Relaxed structures from a DFT study of Ti(OiPr)4 adsorbed on bare NiSi(010), in the setting Pnma, whose b is the shortest axis

They can include metastable forms and reference structures, such as a clean host or a free molecule. Learned potentials proposed many of the starting structures, and made any amorphous part.

A slab (C12H28Ni80O4Si80Ti), relaxed in r2SCAN+rVV10 with the first 64 atoms held:
205
Lattice="15.057 0 0 -1.2938 15.0013 0 0 0 31" pbc="T T F"
Si 0.959 0.353 5
Si 8.488 0.353 5
Si 4.033 0.986 5
Si 11.562 0.986 5
Ni 6.283 1.199 5
Ni 13.811 1.199 5
Ni 0.978 2.612 5
Ni 8.506 2.612 5
Si 4.4 4.103 5
Si 11.929 4.103 5
Si -0.054 4.736 5
Si 7.474 4.736 5
Ni 2.195 4.949 5
Ni 9.724 4.949 5
Ni 4.419 6.363 5
Ni 11.947 6.363 5
Si 0.312 7.853 5
Si 7.841 7.853 5
Si 3.386 8.487 5
Si 10.915 8.487 5
Ni 5.636 8.699 5
Ni 13.165 8.699 5
Ni 0.331 10.113 5
Ni 7.859 10.113 5
Si 3.753 11.604 5
Si 11.282 11.604 5
Si -0.701 12.237 5
Si 6.827 12.237 5
Ni 1.548 12.45 5
Ni 9.077 12.45 5
Ni 3.772 13.863 5
Ni 11.3 13.863 5
Ni 2.463 1.138 6.674
Ni 9.991 1.138 6.674
Ni 4.686 2.551 6.674
Ni 12.215 2.551 6.674
Si 6.936 2.764 6.674
Si 14.464 2.764 6.674
Si 2.482 3.398 6.674
Si 10.01 3.398 6.674
Ni 5.904 4.888 6.674
Ni 13.432 4.888 6.674
Ni 0.599 6.302 6.674
Ni 8.127 6.302 6.674
Si 2.848 6.515 6.674
Si 10.377 6.515 6.674
Si 5.922 7.148 6.674
Si 13.451 7.148 6.674
Ni 1.816 8.639 6.674
Ni 9.344 8.639 6.674
Ni 4.04 10.052 6.674
Ni 11.568 10.052 6.674
Si 6.289 10.265 6.674
Si 13.818 10.265 6.674
Si 1.835 10.898 6.674
Si 9.363 10.898 6.674
Ni 5.257 12.389 6.674
Ni 12.785 12.389 6.674
Ni -0.048 13.802 6.674
Ni 7.48 13.802 6.674
Si 2.201 14.015 6.674
Si 9.73 14.015 6.674
Si 5.275 14.649 6.674
Si 12.804 14.649 6.674
Si 8.355 0.49 8.19
Si 11.692 0.862 8.177
Si 11.792 4.233 8.179
Si 0.09 4.611 8.17
Si 0.19 7.979 8.183
Si 3.517 8.377 8.192
Si 3.631 11.715 8.194
Si 6.949 12.12 8.195
Ni 13.913 1.15 8.341
Ni 3.716 13.951 8.35
Si 1.051 0.287 8.422
Si 3.963 1.064 8.421
Ni 6.214 1.287 8.37
Ni 1.075 2.55 8.357
Ni 8.444 2.736 8.413
Si 4.487 4.051 8.413
Si 7.416 4.829 8.411
Ni 2.3 4.903 8.358
Ni 9.666 5.037 8.365
Ni 4.512 6.318 8.386
Ni 11.89 6.462 8.384
Si 7.923 7.786 8.427
Si 10.851 8.56 8.412
Ni 5.737 8.654 8.363
Ni 13.101 8.784 8.379
Ni 7.938 10.058 8.353
Ni 0.275 10.211 8.363
Si 11.366 11.52 8.442
Si -0.766 12.32 8.42
Ni 9.174 12.394 8.379
Ni 1.49 12.53 8.373
Ni 11.386 13.798 8.382
Ni 10.01 1.163 9.598
Ni 12.216 2.565 9.57
Ni 13.468 4.866 9.577
Ni 0.595 6.313 9.598
Ni 1.829 8.638 9.62
Ni 4.029 10.066 9.63
Ni 5.266 12.377 9.629
Ni 7.459 13.826 9.606
Si 14.441 2.827 9.892
Si 2.806 6.601 9.899
Si 13.545 7.111 9.886
Si 6.254 10.326 9.912
Si 1.915 10.87 9.916
Si 9.671 14.118 9.89
Si 5.338 14.615 9.903
Si 10.115 3.425 9.966
Ni 4.664 2.619 10.233
Si 6.942 2.727 10.199
Si 2.365 3.4 10.167
Ni 5.973 4.909 10.213
Si 10.409 6.381 10.214
Si 5.918 7.216 10.193
Ni 9.392 8.593 10.187
Si 13.822 10.18 10.182
Si 9.243 10.853 10.177
Ni 12.86 12.385 10.241
Si 2.245 13.937 10.173
Si 12.75 14.691 10.157
Ni 2.538 1.123 10.251
Ni 8.132 6.358 10.261
Ni 11.531 10.077 10.293
Ni -0.054 13.881 10.255
Si 11.205 1.186 11.54
Ni 13.5 1.544 11.507
Ni 8.824 2.369 11.473
Si 12.261 3.759 11.497
Si 4.072 4.48 11.524
Ni 1.886 5.278 11.491
Ni 12.345 6.078 11.456
Ni 5.349 9.036 11.534
Ni 0.654 9.834 11.498
Si 10.959 11.977 11.508
Ni 8.769 12.755 11.457
Ni 4.129 13.592 11.528
Si 8.716 0.043 11.555
Si 0.653 0.713 11.649
Si 4.402 0.713 11.643
Ni 6.597 1.008 11.597
Ni 0.723 2.938 11.625
Si -0.415 4.98 11.571
Ni 4.22 6.681 11.566
Si 0.527 7.52 11.559
Ni 13.433 8.476 11.601
Si 3.045 8.696 11.572
Ni 7.602 10.407 11.633
Si 4.006 11.263 11.596
Si -0.32 11.966 11.609
Ni 1.883 12.251 11.614
Si 6.468 12.452 11.584
Ni 11.085 14.177 11.564
Si 7.838 4.518 11.679
Si 11.182 8.167 11.715
Ni 10.123 4.716 11.804
Si 7.586 8.144 11.783
O 7.348 5.106 13.253
O 10.375 8.038 13.271
H 5.85 3.722 13.435
Ti 8.755 6.598 13.567
O 10.08 5.26 13.743
H 10.842 10.779 13.691
H 12.862 9.281 13.833
H 10.843 2.776 13.925
C 6.426 4.357 14.121
H 5.028 5.996 14.083
H 9.255 10.208 14.22
H 12.029 5.014 14.276
C 10.323 10.18 14.446
H 7.879 2.82 14.507
H 12.714 7.659 14.543
C 10.847 8.763 14.46
C 12.354 8.687 14.605
H 6.606 9.412 14.585
C 11.045 4.783 14.705
C 5.506 5.332 14.809
C 10.91 3.284 14.887
C 7.22 3.487 15.065
O 8.187 7.338 15.063
H 4.723 4.785 15.338
H 10.387 8.228 15.291
H 11.784 2.899 15.415
H 10.497 10.654 15.415
H 10.018 3.043 15.468
H 6.06 5.935 15.526
H 5.64 8.216 15.454
C 6.451 8.939 15.557
H 12.642 9.104 15.573
H 6.539 2.88 15.664
H 7.82 4.103 15.74
C 10.882 5.492 16.035
H 11.073 6.561 15.962
C 7.721 8.268 16.039
H 8.508 9.027 16.134
H 6.144 9.706 16.271
H 9.874 5.341 16.427
H 11.591 5.074 16.752
H 6.786 6.804 17.332
C 7.57 7.562 17.375
H 8.505 7.081 17.666
H 7.3 8.287 18.144

A slab (C12H28Ni80O4Si80Ti), relaxed in r2SCAN+rVV10 with the first 64 atoms held:
205
Lattice="15.057 0 0 -1.2938 15.0013 0 0 0 31" pbc="T T F"
Si 0.959 0.353 5
Si 8.488 0.353 5
Si 4.033 0.986 5
Si 11.562 0.986 5
Ni 6.283 1.199 5
Ni 13.811 1.199 5
Ni 0.978 2.612 5
Ni 8.506 2.612 5
Si 4.4 4.103 5
Si 11.929 4.103 5
Si -0.054 4.736 5
Si 7.474 4.736 5
Ni 2.195 4.949 5
Ni 9.724 4.949 5
Ni 4.419 6.363 5
Ni 11.947 6.363 5
Si 0.312 7.853 5
Si 7.841 7.853 5
Si 3.386 8.487 5
Si 10.915 8.487 5
Ni 5.636 8.699 5
Ni 13.165 8.699 5
Ni 0.331 10.113 5
Ni 7.859 10.113 5
Si 3.753 11.604 5
Si 11.282 11.604 5
Si -0.701 12.237 5
Si 6.827 12.237 5
Ni 1.548 12.45 5
Ni 9.077 12.45 5
Ni 3.772 13.863 5
Ni 11.3 13.863 5
Ni 2.463 1.138 6.674
Ni 9.991 1.138 6.674
Ni 4.686 2.551 6.674
Ni 12.215 2.551 6.674
Si 6.936 2.764 6.674
Si 14.464 2.764 6.674
Si 2.482 3.398 6.674
Si 10.01 3.398 6.674
Ni 5.904 4.888 6.674
Ni 13.432 4.888 6.674
Ni 0.599 6.302 6.674
Ni 8.127 6.302 6.674
Si 2.848 6.515 6.674
Si 10.377 6.515 6.674
Si 5.922 7.148 6.674
Si 13.451 7.148 6.674
Ni 1.816 8.639 6.674
Ni 9.344 8.639 6.674
Ni 4.04 10.052 6.674
Ni 11.568 10.052 6.674
Si 6.289 10.265 6.674
Si 13.818 10.265 6.674
Si 1.835 10.898 6.674
Si 9.363 10.898 6.674
Ni 5.257 12.389 6.674
Ni 12.785 12.389 6.674
Ni -0.048 13.802 6.674
Ni 7.48 13.802 6.674
Si 2.201 14.015 6.674
Si 9.73 14.015 6.674
Si 5.275 14.649 6.674
Si 12.804 14.649 6.674
Si 8.35 0.48 8.177
Si 11.697 0.875 8.185
Si 11.797 4.232 8.185
Si 0.082 4.607 8.177
Si 0.192 7.979 8.175
Si 3.519 8.366 8.181
Si 3.628 11.722 8.189
Si 6.963 12.119 8.19
Ni 8.446 2.715 8.348
Ni 2.305 4.896 8.349
Si 1.048 0.275 8.447
Si 3.959 1.075 8.428
Ni 13.913 1.151 8.358
Ni 6.214 1.287 8.372
Ni 1.071 2.547 8.365
Si 4.493 4.038 8.426
Si 7.403 4.823 8.425
Ni 9.657 5.039 8.367
Ni 4.512 6.304 8.36
Ni 11.879 6.468 8.388
Si 7.932 7.797 8.422
Si 10.84 8.577 8.433
Ni 5.738 8.652 8.355
Ni 13.099 8.794 8.396
Ni 7.954 10.059 8.378
Ni 0.275 10.217 8.368
Si 11.377 11.54 8.431
Si -0.778 12.337 8.435
Ni 9.191 12.394 8.4
Ni 1.484 12.534 8.392
Ni 11.391 13.81 8.374
Ni 3.714 13.961 8.353
Ni 9.996 1.151 9.584
Ni 12.207 2.581 9.609
Ni 13.456 4.868 9.606
Ni 0.615 6.297 9.573
Ni 1.838 8.613 9.61
Ni 4.033 10.056 9.611
Ni 5.27 12.385 9.612
Ni 7.463 13.83 9.595
Si 14.437 2.835 9.899
Si 10.078 3.379 9.899
Si 2.828 6.579 9.903
Si 13.559 7.092 9.864
Si 6.248 10.346 9.902
Si 1.92 10.843 9.896
Si 9.684 14.127 9.895
Si 5.35 14.621 9.903
Si 13.844 10.248 10.15
Si 6.973 2.694 10.17
Si 2.405 3.43 10.167
Ni 8.113 6.375 10.248
Si 10.402 6.483 10.2
Si 5.812 7.162 10.165
Si 9.314 10.92 10.207
Si 2.221 13.967 10.162
Si 12.71 14.672 10.188
Ni 2.527 1.141 10.256
Ni 4.676 2.628 10.259
Ni 5.977 4.881 10.254
Ni 9.42 8.643 10.271
Ni 11.554 10.129 10.307
Ni 12.829 12.381 10.28
Ni -0.079 13.872 10.319
Si 11.182 1.293 11.541
Ni 13.504 1.538 11.498
Ni 8.874 2.335 11.517
Ni 1.888 5.285 11.51
Ni 12.304 6.133 11.473
Si 0.51 7.523 11.487
Ni 5.324 9.034 11.507
Ni 0.651 9.826 11.466
Ni 8.769 12.797 11.467
Ni 4.109 13.591 11.499
Si 8.727 0.011 11.571
Si 4.404 0.72 11.637
Ni 6.609 1.002 11.599
Ni 0.755 2.924 11.603
Si 12.184 3.804 11.562
Si 4.091 4.458 11.641
Si 7.85 4.461 11.635
Ni 10.053 4.763 11.595
Si -0.409 4.946 11.578
Ni 4.178 6.68 11.626
Si 7.505 8.224 11.561
Ni 13.469 8.548 11.563
Si 3.02 8.702 11.59
Ni 7.629 10.439 11.602
Si 3.986 11.271 11.561
Ni 1.857 12.252 11.558
Si 6.47 12.463 11.571
Ni 11.017 14.243 11.63
Si 0.649 0.706 11.655
Si -0.373 11.99 11.696
Si 10.976 11.994 11.697
Si 11.268 8.254 11.765
Ti 12.85 10.077 13.309
O 11.361 11.519 13.332
O 11.026 8.82 13.366
O -0.878 11.797 13.376
H 9.431 6.582 13.625
H 1.044 12.518 13.621
H 10.742 14.284 13.614
H 8.279 8.755 14.098
H 12.397 13.79 14.103
H 11.044 6.263 14.286
H 0.359 7.531 14.261
C 0.208 12.233 14.293
C 10.115 6.812 14.449
H 9.792 12.248 14.43
C 11.342 13.736 14.365
H -0.527 14.259 14.364
C 10.348 8.303 14.549
H 0.986 10.252 14.542
C 10.886 12.296 14.483
O 13.434 9.209 14.733
H 9.203 10.141 14.667
C 9.062 9.068 14.792
H 13.049 7.235 15.028
C -0.218 13.466 15.049
C 0.694 11.103 15.158
C 0.082 7.589 15.314
H 11.186 14.268 15.306
H 9.651 6.456 15.371
H 11.05 8.503 15.361
C 13.69 8.011 15.467
H 0.632 13.835 15.625
H 1.571 11.445 15.711
H -1.034 13.255 15.742
H 0.22 6.6 15.755
H 0.749 8.289 15.819
H 8.709 8.877 15.808
H 11.068 10.602 15.824
C 11.385 11.641 15.752
H 12.475 11.673 15.811
H -0.068 10.782 15.869
H 10.983 12.178 16.612
C 13.324 8.237 16.924
H 12.284 8.545 17.04
H 13.961 9.012 17.355
H 13.475 7.317 17.491

A slab (C12H28Ni80O4Si80Ti), relaxed in r2SCAN+rVV10 with the first 64 atoms held:
205
Lattice="15.057 0 0 -1.2938 15.0013 0 0 0 31" pbc="T T F"
Si 0.959 0.353 5
Si 8.488 0.353 5
Si 4.033 0.986 5
Si 11.562 0.986 5
Ni 6.283 1.199 5
Ni 13.811 1.199 5
Ni 0.978 2.612 5
Ni 8.506 2.612 5
Si 4.4 4.103 5
Si 11.929 4.103 5
Si -0.054 4.736 5
Si 7.474 4.736 5
Ni 2.195 4.949 5
Ni 9.724 4.949 5
Ni 4.419 6.363 5
Ni 11.947 6.363 5
Si 0.312 7.853 5
Si 7.841 7.853 5
Si 3.386 8.487 5
Si 10.915 8.487 5
Ni 5.636 8.699 5
Ni 13.165 8.699 5
Ni 0.331 10.113 5
Ni 7.859 10.113 5
Si 3.753 11.604 5
Si 11.282 11.604 5
Si -0.701 12.237 5
Si 6.827 12.237 5
Ni 1.548 12.45 5
Ni 9.077 12.45 5
Ni 3.772 13.863 5
Ni 11.3 13.863 5
Ni 2.463 1.138 6.674
Ni 9.991 1.138 6.674
Ni 4.686 2.551 6.674
Ni 12.215 2.551 6.674
Si 6.936 2.764 6.674
Si 14.464 2.764 6.674
Si 2.482 3.398 6.674
Si 10.01 3.398 6.674
Ni 5.904 4.888 6.674
Ni 13.432 4.888 6.674
Ni 0.599 6.302 6.674
Ni 8.127 6.302 6.674
Si 2.848 6.515 6.674
Si 10.377 6.515 6.674
Si 5.922 7.148 6.674
Si 13.451 7.148 6.674
Ni 1.816 8.639 6.674
Ni 9.344 8.639 6.674
Ni 4.04 10.052 6.674
Ni 11.568 10.052 6.674
Si 6.289 10.265 6.674
Si 13.818 10.265 6.674
Si 1.835 10.898 6.674
Si 9.363 10.898 6.674
Ni 5.257 12.389 6.674
Ni 12.785 12.389 6.674
Ni -0.048 13.802 6.674
Ni 7.48 13.802 6.674
Si 2.201 14.015 6.674
Si 9.73 14.015 6.674
Si 5.275 14.649 6.674
Si 12.804 14.649 6.674
Si 8.37 0.465 8.195
Si 11.681 0.873 8.196
Si 11.81 4.221 8.195
Si 0.061 4.624 8.198
Si 0.188 7.962 8.198
Si 3.515 8.369 8.194
Si 3.626 11.726 8.185
Si 6.951 12.136 8.193
Ni 2.288 4.904 8.349
Ni 9.172 12.41 8.348
Ni 3.717 13.961 8.35
Si 1.045 0.296 8.424
Si 3.967 1.07 8.425
Ni 13.906 1.152 8.35
Ni 6.224 1.276 8.36
Ni 1.061 2.562 8.369
Ni 8.456 2.7 8.355
Si 4.491 4.049 8.426
Si 7.404 4.804 8.422
Ni 9.666 5.03 8.373
Ni 4.511 6.309 8.377
Ni 11.889 6.462 8.388
Si 7.921 7.811 8.396
Ni 5.738 8.649 8.386
Si 10.848 8.573 8.425
Ni 13.105 8.775 8.383
Ni 7.946 10.07 8.377
Ni 0.277 10.202 8.354
Si 11.37 11.539 8.435
Si -0.767 12.319 8.423
Ni 1.486 12.533 8.371
Ni 11.384 13.81 8.366
Ni 10.009 1.128 9.639
Ni 12.213 2.558 9.623
Ni 13.441 4.872 9.649
Ni 0.592 6.307 9.634
Ni 1.83 8.627 9.624
Ni 4.019 10.072 9.61
Ni 5.262 12.397 9.62
Ni 7.472 13.823 9.637
Si 14.431 2.825 9.915
Si 10.087 3.368 9.913
Si 2.815 6.58 9.908
Si 13.524 7.108 9.934
Si 6.237 10.361 9.889
Si 1.909 10.867 9.905
Si 9.697 14.082 9.912
Si 5.346 14.629 9.912
Ni 4.677 2.625 10.246
Si 6.966 2.674 10.158
Si 2.41 3.43 10.159
Ni 8.124 6.359 10.179
Si 10.399 6.484 10.19
Si 5.895 7.173 10.194
Ni 9.381 8.631 10.232
Si 13.841 10.188 10.166
Si 9.303 10.924 10.159
Ni 12.856 12.386 10.246
Ni -0.054 13.875 10.246
Si 2.243 13.954 10.165
Si 12.729 14.675 10.163
Ni 2.539 1.137 10.253
Ni 5.985 4.887 10.283
Ni 11.55 10.123 10.287
Ni 13.522 1.512 11.523
Ni 8.848 2.348 11.514
Si 12.11 3.783 11.545
Ni 1.915 5.276 11.527
Ni 12.247 6.108 11.521
Ni 5.366 9.026 11.465
Ni 0.668 9.845 11.5
Ni 8.782 12.758 11.509
Ni 4.124 13.6 11.523
Si 8.723 0.021 11.596
Si 0.663 0.692 11.635
Si 4.405 0.722 11.649
Ni 6.609 1.006 11.618
Si 11.222 1.177 11.581
Ni 0.773 2.907 11.601
Si 4.103 4.439 11.64
Si 7.85 4.456 11.611
Si -0.378 4.926 11.566
Ni 4.214 6.664 11.594
Si 0.56 7.523 11.576
Ni 13.479 8.503 11.621
Si 3.057 8.7 11.559
Ni 7.635 10.421 11.566
Si 3.992 11.276 11.573
Si -0.328 11.97 11.616
Ni 1.873 12.262 11.593
Si 6.473 12.453 11.575
Ni 11.086 14.156 11.605
Ni 10.008 4.806 11.665
Si 7.597 8.168 11.723
Si 11.229 8.293 11.682
Si 10.986 11.938 11.656
O 7.94 7.49 13.269
O 10.602 8.273 13.289
H 13.164 9.391 13.509
Ti 9.816 6.258 13.629
H 5.196 7.246 13.663
H 10.894 10.194 13.939
H 6.026 9.546 13.996
H 9.457 2.724 14.175
H 13.819 4.959 14.24
H 6.111 5.842 14.251
C 11.144 9.186 14.3
H 7.287 3.926 14.382
C 5.879 6.888 14.446
C 12.647 9.037 14.42
O 11.398 5.989 14.469
C 7.129 7.738 14.475
H 7.698 9.839 14.486
H 12.916 7.999 14.608
O 8.815 5.227 14.682
C 6.821 9.212 14.667
H 11.63 4.014 14.956
C 8.976 2.864 15.146
C 8.087 4.092 15.124
H 13.021 9.665 15.233
C 11.954 4.996 15.326
C 13.467 5.077 15.265
H 7.773 7.393 15.288
H 8.378 1.976 15.359
H 5.35 6.967 15.398
H 9.362 9.027 15.509
H 13.817 6.04 15.644
C 10.441 8.925 15.614
H 6.487 9.375 15.695
H 9.747 2.958 15.915
H 13.91 4.285 15.873
H 10.679 7.928 15.986
H 10.775 9.656 16.353
C 7.464 4.376 16.48
H 6.85 5.276 16.453
C 11.442 5.203 16.743
H 6.832 3.538 16.779
H 10.353 5.241 16.759
H 8.24 4.505 17.237
H 11.833 6.138 17.151
H 11.774 4.387 17.388

The free adsorbate (C12H28O4Ti), relaxed in r2SCAN+rVV10:
45
C12H28O4Ti
Ti 0.02 -0.071 -0.722
C -1.729 -2.95 -1.375
C -2.214 -1.648 -1.995
C -3.48 -1.136 -1.327
O -1.205 -0.66 -1.92
H -0.796 -3.27 -1.84
H -1.552 -2.81 -0.304
H -2.472 -3.74 -1.498
H -2.412 -1.813 -3.062
H -3.293 -0.969 -0.263
H -3.791 -0.192 -1.776
H -4.292 -1.858 -1.429
C 2.773 -0.748 1.363
C 2.218 -1.815 0.432
C 1.416 -2.866 1.18
O 1.409 -1.216 -0.563
H 3.326 0.003 0.796
H 1.952 -0.255 1.89
H 3.445 -1.186 2.103
H 3.051 -2.303 -0.092
H 1.026 -3.612 0.488
H 2.037 -3.371 1.923
H 0.574 -2.393 1.692
C -1.612 0.245 3.117
C -1.104 1.011 1.908
C -2.142 1.967 1.346
O -0.726 0.08 0.911
H -1.883 0.931 3.922
H -2.495 -0.337 2.844
H -0.848 -0.439 3.486
H -0.21 1.583 2.195
H -3.038 1.416 1.053
H -1.748 2.479 0.466
H -2.421 2.716 2.089
C 1.44 3.788 -1.357
C 1.791 2.333 -1.105
C 2.845 1.814 -2.067
O 0.609 1.559 -1.233
H 2.321 4.422 -1.24
H 0.674 4.124 -0.657
H 1.056 3.907 -2.372
H 2.165 2.23 -0.075
H 3.775 2.377 -1.963
H 3.051 0.76 -1.874
H 2.49 1.913 -3.095

A slab (C12H28Ni80O4Si80Ti), relaxed in rev-vdW-DF2 with the first 64 atoms held:
205
Lattice="15.1925 0 0 -1.3054 15.1363 0 0 0 31.279" pbc="T T F"
Si 0.968 0.356 5.045
Si 8.564 0.356 5.045
Si 4.069 0.995 5.045
Si 11.666 0.995 5.045
Ni 6.34 1.21 5.045
Ni 13.935 1.21 5.045
Ni 0.987 2.635 5.045
Ni 8.583 2.635 5.045
Si 4.44 4.14 5.045
Si 12.036 4.14 5.045
Si -0.054 4.779 5.045
Si 7.541 4.779 5.045
Ni 2.215 4.993 5.045
Ni 9.812 4.993 5.045
Ni 4.459 6.42 5.045
Ni 12.055 6.42 5.045
Si 0.315 7.924 5.045
Si 7.912 7.924 5.045
Si 3.417 8.563 5.045
Si 11.013 8.563 5.045
Ni 5.687 8.777 5.045
Ni 13.284 8.777 5.045
Ni 0.334 10.204 5.045
Ni 7.93 10.204 5.045
Si 3.787 11.708 5.045
Si 11.383 11.708 5.045
Si -0.707 12.347 5.045
Si 6.888 12.347 5.045
Ni 1.562 12.562 5.045
Ni 9.159 12.562 5.045
Ni 3.806 13.988 5.045
Ni 11.402 13.988 5.045
Ni 2.485 1.148 6.734
Ni 10.081 1.148 6.734
Ni 4.728 2.574 6.734
Ni 12.325 2.574 6.734
Si 6.998 2.789 6.734
Si 14.594 2.789 6.734
Si 2.504 3.429 6.734
Si 10.1 3.429 6.734
Ni 5.957 4.932 6.734
Ni 13.553 4.932 6.734
Ni 0.604 6.359 6.734
Ni 8.2 6.359 6.734
Si 2.874 6.574 6.734
Si 10.47 6.574 6.734
Si 5.975 7.212 6.734
Si 13.572 7.212 6.734
Ni 1.832 8.717 6.734
Ni 9.428 8.717 6.734
Ni 4.076 10.143 6.734
Ni 11.672 10.143 6.734
Si 6.346 10.357 6.734
Si 13.942 10.357 6.734
Si 1.851 10.996 6.734
Si 9.447 10.996 6.734
Ni 5.304 12.5 6.734
Ni 12.9 12.5 6.734
Ni -0.048 13.926 6.734
Ni 7.547 13.926 6.734
Si 2.221 14.141 6.734
Si 9.818 14.141 6.734
Si 5.323 14.781 6.734
Si 12.919 14.781 6.734
Si 8.454 0.488 8.279
Si 11.788 0.886 8.263
Si 11.917 4.267 8.261
Si 0.086 4.671 8.252
Si 0.213 8.048 8.267
Si 3.543 8.473 8.278
Si 3.684 11.816 8.28
Si 7.004 12.253 8.282
Ni 14.034 1.16 8.41
Ni 6.28 1.29 8.434
Ni 1.079 2.582 8.426
Ni 2.319 4.95 8.426
Ni 9.762 5.077 8.437
Ni 5.786 8.732 8.434
Ni 13.228 8.86 8.449
Ni 8.004 10.159 8.422
Ni 0.28 10.301 8.431
Ni 9.252 12.509 8.446
Ni 1.513 12.638 8.44
Ni 11.482 13.931 8.45
Ni 3.75 14.075 8.421
Si 1.068 0.303 8.491
Si 4.011 1.083 8.491
Ni 8.523 2.757 8.486
Si 4.534 4.102 8.481
Si 7.495 4.881 8.48
Ni 4.549 6.384 8.455
Ni 11.997 6.518 8.453
Si 8.005 7.87 8.498
Si 10.961 8.647 8.483
Si 11.477 11.638 8.512
Si -0.76 12.441 8.491
Ni 10.104 1.168 9.726
Ni 12.323 2.59 9.678
Ni 13.595 4.905 9.689
Ni 0.599 6.373 9.711
Ni 1.851 8.713 9.738
Ni 4.061 10.162 9.75
Ni 5.317 12.487 9.748
Ni 7.522 13.955 9.734
Si 14.568 2.836 9.973
Si 2.83 6.644 9.982
Si 13.655 7.169 9.965
Si 6.307 10.406 9.993
Si 1.913 10.966 10
Si 9.758 14.224 9.977
Si 5.368 14.746 9.989
Si 10.193 3.452 10.054
Si 2.39 3.435 10.245
Si 12.863 14.825 10.236
Ni 2.556 1.139 10.324
Ni 4.704 2.642 10.304
Si 6.994 2.745 10.27
Ni 6.026 4.953 10.289
Ni 8.209 6.414 10.336
Si 10.504 6.437 10.297
Si 5.97 7.274 10.273
Ni 9.481 8.673 10.269
Si 13.947 10.28 10.257
Si 9.336 10.954 10.25
Ni 12.975 12.501 10.315
Ni -0.054 14.008 10.329
Si 2.26 14.067 10.251
Ni 11.638 10.167 10.371
Ni 13.637 1.545 11.618
Ni 8.868 2.415 11.577
Si 12.344 3.806 11.614
Si 4.131 4.497 11.641
Ni 1.922 5.306 11.6
Ni 12.448 6.141 11.566
Ni 5.422 9.094 11.637
Ni 0.634 9.944 11.606
Si 11.086 12.056 11.634
Ni 8.876 12.841 11.568
Ni 4.137 13.739 11.636
Si 8.753 0.074 11.685
Ni 6.623 1.03 11.691
Si 11.334 1.149 11.672
Ni 0.742 2.945 11.713
Si -0.397 4.998 11.697
Ni 4.268 6.719 11.657
Si 0.498 7.611 11.68
Ni 13.535 8.566 11.681
Si 3.1 8.745 11.696
Ni 7.689 10.478 11.716
Si 4.005 11.393 11.72
Si -0.351 12.099 11.727
Ni 1.871 12.375 11.703
Si 6.556 12.533 11.707
Ni 11.203 14.275 11.657
Si 0.68 0.701 11.758
Si 4.408 0.745 11.758
Si 7.892 4.579 11.768
Si 11.275 8.25 11.813
Ni 10.194 4.771 11.903
Si 7.68 8.205 11.877
O 7.403 5.168 13.365
O 10.464 8.109 13.386
H 5.888 3.785 13.524
Ti 8.829 6.652 13.679
H 11.094 10.834 13.831
O 10.154 5.308 13.872
H 11.018 2.823 14.005
H 13.026 9.204 13.992
C 6.481 4.401 14.228
H 5.087 6.057 14.242
H 9.455 10.354 14.337
H 12.109 5.092 14.437
H 7.927 2.826 14.56
C 10.964 8.805 14.591
C 10.524 10.257 14.579
H 12.771 7.587 14.707
H 6.572 9.444 14.654
C 11.113 4.827 14.844
C 12.466 8.641 14.762
C 11.016 3.315 14.986
C 5.566 5.363 14.951
C 7.272 3.489 15.144
O 8.234 7.428 15.157
H 10.455 8.29 15.418
H 10.096 3.028 15.516
H 4.773 4.799 15.465
H 11.88 2.942 15.556
H 5.65 8.253 15.605
H 10.714 10.717 15.561
H 6.578 2.864 15.727
H 6.125 5.943 15.696
C 6.455 9 15.654
H 12.764 9.046 15.743
H 7.883 4.077 15.846
H 11.053 6.587 16.145
C 7.759 8.374 16.123
C 10.909 5.501 16.193
H 8.53 9.166 16.177
H 6.151 9.794 16.352
H 9.898 5.296 16.579
H 11.637 5.097 16.913
H 6.898 6.91 17.483
C 7.663 7.7 17.486
H 8.626 7.254 17.771
H 7.385 8.442 18.248
